Relaxed surfaces of TiPd3Cu2 (P-3m1)

Miller indices refer to the conventional cell with roughly a = 5.4 Å, c = 13.1 Å. A slab's termination, or an adsorbate's site, needn't be the most stable one. Unless it was free, the lattice is the bulk crystal's, which may come from another functional.

A (0001) slab with O added as an adsorbate (Cu24OPd36Ti12), relaxed in r2SCAN with the first 36 atoms held:
73
Lattice="0 9.4045 0 -8.1446 4.7023 0 0 0 25.8725" pbc="T T F"
Cu -5.43 3.135 6.137
Cu 0 3.135 6.137
Cu -2.715 7.837 6.137
Cu -1.269 0.732 6.204
Cu -2.715 3.237 6.204
Cu -6.876 5.435 6.204
Cu -3.983 5.435 6.204
Cu -1.446 5.435 6.204
Cu -5.43 7.94 6.204
Cu 0 7.94 6.204
Cu -6.698 10.137 6.204
Cu -4.161 10.137 6.204
Pd -4.072 2.351 8.267
Pd -1.358 2.351 8.267
Pd -5.43 4.703 8.267
Pd 0 4.703 8.267
Pd -6.786 7.053 8.267
Pd -4.073 7.053 8.267
Pd -1.357 7.053 8.267
Pd -2.715 9.405 8.267
Pd -6.788 11.755 8.267
Ti 0 0 8.384
Ti -2.715 4.702 8.384
Ti -5.43 9.405 8.384
Ti -2.715 1.567 10.431
Ti -5.43 6.27 10.431
Ti 0 6.27 10.431
Pd 0 1.571 10.56
Pd -6.784 3.917 10.56
Pd -4.075 3.917 10.56
Pd -1.354 3.917 10.56
Pd -2.715 6.273 10.56
Pd -6.79 8.619 10.56
Pd -4.069 8.619 10.56
Pd -1.36 8.619 10.56
Pd -5.43 10.975 10.56
Pd -2.716 3.125 12.807
Pd -6.785 5.487 12.815
Pd -4.074 5.487 12.815
Pd -1.352 5.475 12.828
Pd -5.43 7.83 12.812
Pd -6.789 10.183 12.813
Pd -4.07 10.183 12.813
Pd -1.363 10.177 12.828
Pd -8.144 12.53 12.807
Ti -5.43 3.146 12.926
Ti -8.135 7.837 12.95
Ti -2.724 7.837 12.95
Ti -5.43 9.405 14.932
Ti -2.723 4.696 14.997
Ti -8.137 14.1 14.997
Pd -4.067 2.357 15.079
Pd -1.352 2.366 15.082
Pd -5.43 4.711 15.117
Pd -6.787 7.068 15.115
Pd -4.073 7.068 15.115
Pd -1.363 7.069 15.082
Pd -8.134 9.419 15.133
Pd -2.726 9.419 15.133
Pd -6.793 11.761 15.079
Cu -5.43 11.019 17.122
Cu -0.044 1.441 17.153
Cu -2.707 1.629 17.221
Cu -6.862 3.972 17.175
Cu -3.998 3.972 17.175
Cu -1.44 3.956 17.17
Cu -2.671 6.143 17.153
Cu -0.008 6.331 17.221
Cu -6.777 8.732 17.216
Cu -4.083 8.732 17.216
Cu -1.275 8.659 17.17
Cu -5.43 6.169 17.364
O -5.43 7.866 18.183

A (0001) slab with O added as an adsorbate (Cu24OPd36Ti12), relaxed in r2SCAN with the first 36 atoms held:
73
Lattice="0 9.4045 0 -8.1446 4.7023 0 0 0 25.8725" pbc="T T F"
Cu -5.43 3.135 6.137
Cu 0 3.135 6.137
Cu -2.715 7.837 6.137
Cu -1.269 0.732 6.204
Cu -2.715 3.237 6.204
Cu -6.876 5.435 6.204
Cu -3.983 5.435 6.204
Cu -1.446 5.435 6.204
Cu -5.43 7.94 6.204
Cu 0 7.94 6.204
Cu -6.698 10.137 6.204
Cu -4.161 10.137 6.204
Pd -4.072 2.351 8.267
Pd -1.358 2.351 8.267
Pd -5.43 4.703 8.267
Pd 0 4.703 8.267
Pd -6.786 7.053 8.267
Pd -4.073 7.053 8.267
Pd -1.357 7.053 8.267
Pd -2.715 9.405 8.267
Pd -6.788 11.755 8.267
Ti 0 0 8.384
Ti -2.715 4.702 8.384
Ti -5.43 9.405 8.384
Ti -2.715 1.567 10.431
Ti -5.43 6.27 10.431
Ti 0 6.27 10.431
Pd 0 1.571 10.56
Pd -6.784 3.917 10.56
Pd -4.075 3.917 10.56
Pd -1.354 3.917 10.56
Pd -2.715 6.273 10.56
Pd -6.79 8.619 10.56
Pd -4.069 8.619 10.56
Pd -1.36 8.619 10.56
Pd -5.43 10.975 10.56
Pd -1.358 0.784 12.824
Pd -2.705 3.131 12.812
Pd -6.786 5.486 12.824
Pd -4.08 5.479 12.812
Pd -1.359 5.496 12.812
Pd -5.439 7.833 12.812
Pd 0 7.836 12.824
Pd -6.785 10.198 12.812
Pd -4.064 10.182 12.812
Ti -5.433 3.137 12.942
Ti 0 3.131 12.942
Ti -2.712 7.839 12.942
Ti 0 0 14.937
Ti -2.715 4.702 15
Ti -5.43 9.405 15
Pd -1.359 2.346 15.12
Pd -4.085 2.359 15.072
Pd -5.433 4.706 15.12
Pd 0 4.687 15.072
Pd -6.785 7.048 15.12
Pd -4.059 7.061 15.072
Pd -1.352 7.055 15.12
Pd -2.711 9.409 15.12
Pd -6.792 11.757 15.12
Cu -2.827 1.632 17.222
Cu 0 1.59 17.229
Cu -6.768 3.907 17.229
Cu -3.994 3.969 17.168
Cu -1.44 3.961 17.168
Cu 0 6.14 17.222
Cu -2.711 6.177 17.168
Cu -5.317 6.335 17.222
Cu -1.377 8.61 17.229
Cu -6.704 8.664 17.168
Cu -4.151 8.671 17.168
Cu -5.434 10.879 17.168
O 0 0 18.237

A (0001) slab with CO added as an adsorbate (CCu24OPd36Ti12), relaxed in r2SCAN with the first 36 atoms held:
74
Lattice="0 9.4045 0 -8.1446 4.7023 0 0 0 25.8725" pbc="T T F"
Cu -5.43 3.135 6.137
Cu 0 3.135 6.137
Cu -2.715 7.837 6.137
Cu -1.269 0.732 6.204
Cu -2.715 3.237 6.204
Cu -6.876 5.435 6.204
Cu -3.983 5.435 6.204
Cu -1.446 5.435 6.204
Cu -5.43 7.94 6.204
Cu 0 7.94 6.204
Cu -6.698 10.137 6.204
Cu -4.161 10.137 6.204
Pd -4.072 2.351 8.267
Pd -1.358 2.351 8.267
Pd -5.43 4.703 8.267
Pd 0 4.703 8.267
Pd -6.786 7.053 8.267
Pd -4.073 7.053 8.267
Pd -1.357 7.053 8.267
Pd -2.715 9.405 8.267
Pd -6.788 11.755 8.267
Ti 0 0 8.384
Ti -2.715 4.702 8.384
Ti -5.43 9.405 8.384
Ti -2.715 1.567 10.431
Ti -5.43 6.27 10.431
Ti 0 6.27 10.431
Pd 0 1.571 10.56
Pd -6.784 3.917 10.56
Pd -4.075 3.917 10.56
Pd -1.354 3.917 10.56
Pd -2.715 6.273 10.56
Pd -6.79 8.619 10.56
Pd -4.069 8.619 10.56
Pd -1.36 8.619 10.56
Pd -5.43 10.975 10.56
Pd -1.358 0.784 12.812
Pd -2.708 3.133 12.802
Pd -6.785 5.488 12.82
Pd -4.073 5.489 12.817
Pd -1.354 5.488 12.816
Pd -5.43 7.833 12.816
Pd 0 7.834 12.82
Pd -6.79 10.187 12.817
Pd -4.067 10.184 12.802
Ti -5.429 3.134 12.938
Ti -8.141 7.838 12.931
Ti -2.714 7.833 12.931
Ti -8.134 4.696 15.003
Ti -2.732 4.69 14.994
Ti -5.428 9.426 14.994
Pd -4.065 2.347 15.067
Pd -1.351 2.349 15.089
Pd -5.423 4.699 15.104
Pd -0.011 4.702 15.11
Pd -1.367 7.049 15.11
Pd -6.788 7.064 15.11
Pd -4.078 7.063 15.11
Pd -2.71 9.4 15.089
Pd -6.781 11.751 15.104
Cu -2.647 1.528 17.214
Cu -4.116 3.856 17.25
Cu -6.859 3.96 17.188
Cu -1.5 3.95 17.156
Cu -2.769 6.11 17.163
Cu -8.137 6.16 17.169
Cu -5.45 6.296 17.225
Cu -0.033 6.275 17.225
Cu -6.676 8.747 17.163
Cu -4.171 8.728 17.156
Cu -1.259 8.669 17.169
Cu -5.398 11.041 17.25
C -4.969 2.869 18.75
O -5.033 2.906 19.904

A (0001) slab with CO added as an adsorbate (CCu24OPd36Ti12), relaxed in r2SCAN with the first 36 atoms held:
74
Lattice="0 9.4045 0 -8.1446 4.7023 0 0 0 25.8725" pbc="T T F"
Cu -5.43 3.135 6.137
Cu 0 3.135 6.137
Cu -2.715 7.837 6.137
Cu -1.269 0.732 6.204
Cu -2.715 3.237 6.204
Cu -6.876 5.435 6.204
Cu -3.983 5.435 6.204
Cu -1.446 5.435 6.204
Cu -5.43 7.94 6.204
Cu 0 7.94 6.204
Cu -6.698 10.137 6.204
Cu -4.161 10.137 6.204
Pd -4.072 2.351 8.267
Pd -1.358 2.351 8.267
Pd -5.43 4.703 8.267
Pd 0 4.703 8.267
Pd -6.786 7.053 8.267
Pd -4.073 7.053 8.267
Pd -1.357 7.053 8.267
Pd -2.715 9.405 8.267
Pd -6.788 11.755 8.267
Ti 0 0 8.384
Ti -2.715 4.702 8.384
Ti -5.43 9.405 8.384
Ti -2.715 1.567 10.431
Ti -5.43 6.27 10.431
Ti 0 6.27 10.431
Pd 0 1.571 10.56
Pd -6.784 3.917 10.56
Pd -4.075 3.917 10.56
Pd -1.354 3.917 10.56
Pd -2.715 6.273 10.56
Pd -6.79 8.619 10.56
Pd -4.069 8.619 10.56
Pd -1.36 8.619 10.56
Pd -5.43 10.975 10.56
Pd -1.359 0.786 12.817
Pd -2.711 3.133 12.813
Pd -6.787 5.491 12.813
Pd -4.072 5.491 12.813
Pd -1.355 5.488 12.817
Pd -5.43 7.835 12.817
Pd -0.004 7.835 12.813
Pd -6.791 10.186 12.813
Pd -4.068 10.186 12.813
Ti -5.43 3.135 12.938
Ti 0 3.135 12.933
Ti -2.715 7.837 12.933
Ti -8.125 4.691 14.998
Ti -2.734 4.691 14.998
Ti -5.43 9.427 14.997
Pd -1.348 2.344 15.106
Pd -4.07 2.351 15.088
Pd -5.43 4.705 15.089
Pd -0.012 4.699 15.105
Pd -1.367 7.046 15.106
Pd -6.785 7.066 15.106
Pd -4.075 7.066 15.106
Pd -2.703 9.401 15.105
Pd -6.789 11.755 15.088
Cu -2.677 1.547 17.221
Cu -6.741 3.893 17.245
Cu -4.118 3.893 17.245
Cu -1.508 3.955 17.164
Cu -8.1 6.122 17.164
Cu -2.76 6.122 17.164
Cu -0.037 6.249 17.221
Cu -5.43 6.312 17.222
Cu -6.681 8.735 17.163
Cu -4.178 8.735 17.163
Cu -1.207 8.657 17.164
Cu -5.43 11.028 17.245
C -5.43 12.531 18.667
O -5.43 12.535 19.828
